Relaxed point defects in ScHf3N4 (Cmmm)

Each is one defect in a periodic cell, named by the atoms that it adds and removes. Nearby atoms may have rearranged, and its site needn't be the most stable one. Unless it was free, the lattice is the bulk crystal's, which may come from another functional.

One N vacancy (Hf27N35Sc9), relaxed in r2SCAN:
71
Lattice="-9.0267 0 3.1942 0 0 9.5827 -4.5133 9.5795 0" pbc="T T T"
N -4.495 1.601 1.574
Hf -2.263 1.592 1.618
Hf -6.764 4.783 1.601
N -4.511 4.805 1.598
Hf -6.776 7.987 1.591
N -4.529 7.966 1.611
Hf -4.545 0.002 3.193
Hf -9.006 3.167 3.199
N -6.771 3.224 3.192
Sc -4.532 3.162 3.196
N -2.253 3.204 3.197
N -11.28 6.36 3.199
Sc -9.04 6.405 3.192
N -6.767 6.392 3.204
Hf -4.506 6.391 3.179
N -6.778 9.568 3.194
N -9.044 1.61 4.796
Hf -6.762 1.618 4.808
N -4.49 1.599 4.81
Hf -2.273 1.587 4.781
Hf -11.283 4.798 4.783
N -9.024 4.775 4.788
Hf -6.768 4.774 4.785
N -4.51 4.812 4.788
Hf -2.253 4.778 4.79
Hf -11.274 7.96 4.805
N -9.006 7.976 4.805
Hf -6.783 7.999 4.796
N -4.522 7.966 4.787
Sc -9.006 0.005 6.368
Hf -4.543 0.001 6.362
N -2.268 0 6.389
Hf -9.013 3.179 6.377
N -6.768 3.202 6.397
Sc -4.517 3.185 6.38
N -2.249 3.2 6.391
N -11.282 6.382 6.398
Sc -9.03 6.392 6.383
N -6.764 6.379 6.38
Hf -4.504 6.4 6.407
N -11.289 9.575 6.415
N -9.036 1.608 7.991
Hf -6.767 1.591 7.981
N -4.506 1.576 7.989
Hf -2.249 1.59 7.974
N -9.024 4.774 7.986
Hf -6.763 4.801 7.99
N -4.51 4.8 7.988
Hf -11.288 7.989 7.988
N -9.019 8.007 7.984
Hf -6.756 7.982 7.988
N -4.529 7.982 7.975
Sc -9.006 0 9.6
N -6.764 0.004 9.558
N -2.275 0.011 9.582
Hf -9.014 3.184 9.591
N -6.767 3.194 9.573
Sc -4.517 3.196 9.593
N -2.243 3.187 9.575
N -11.277 6.376 9.571
Sc -9.033 6.396 9.59
N -6.764 6.378 9.584
Hf -4.491 6.42 9.577
Hf -9.047 9.577 9.609
Sc -4.545 9.578 9.587
N -9.043 1.611 11.174
Hf -6.769 1.621 11.167
Hf -11.284 4.809 11.189
N -9.028 4.77 11.183
Hf -11.284 7.958 11.164
N -9.006 7.98 11.164
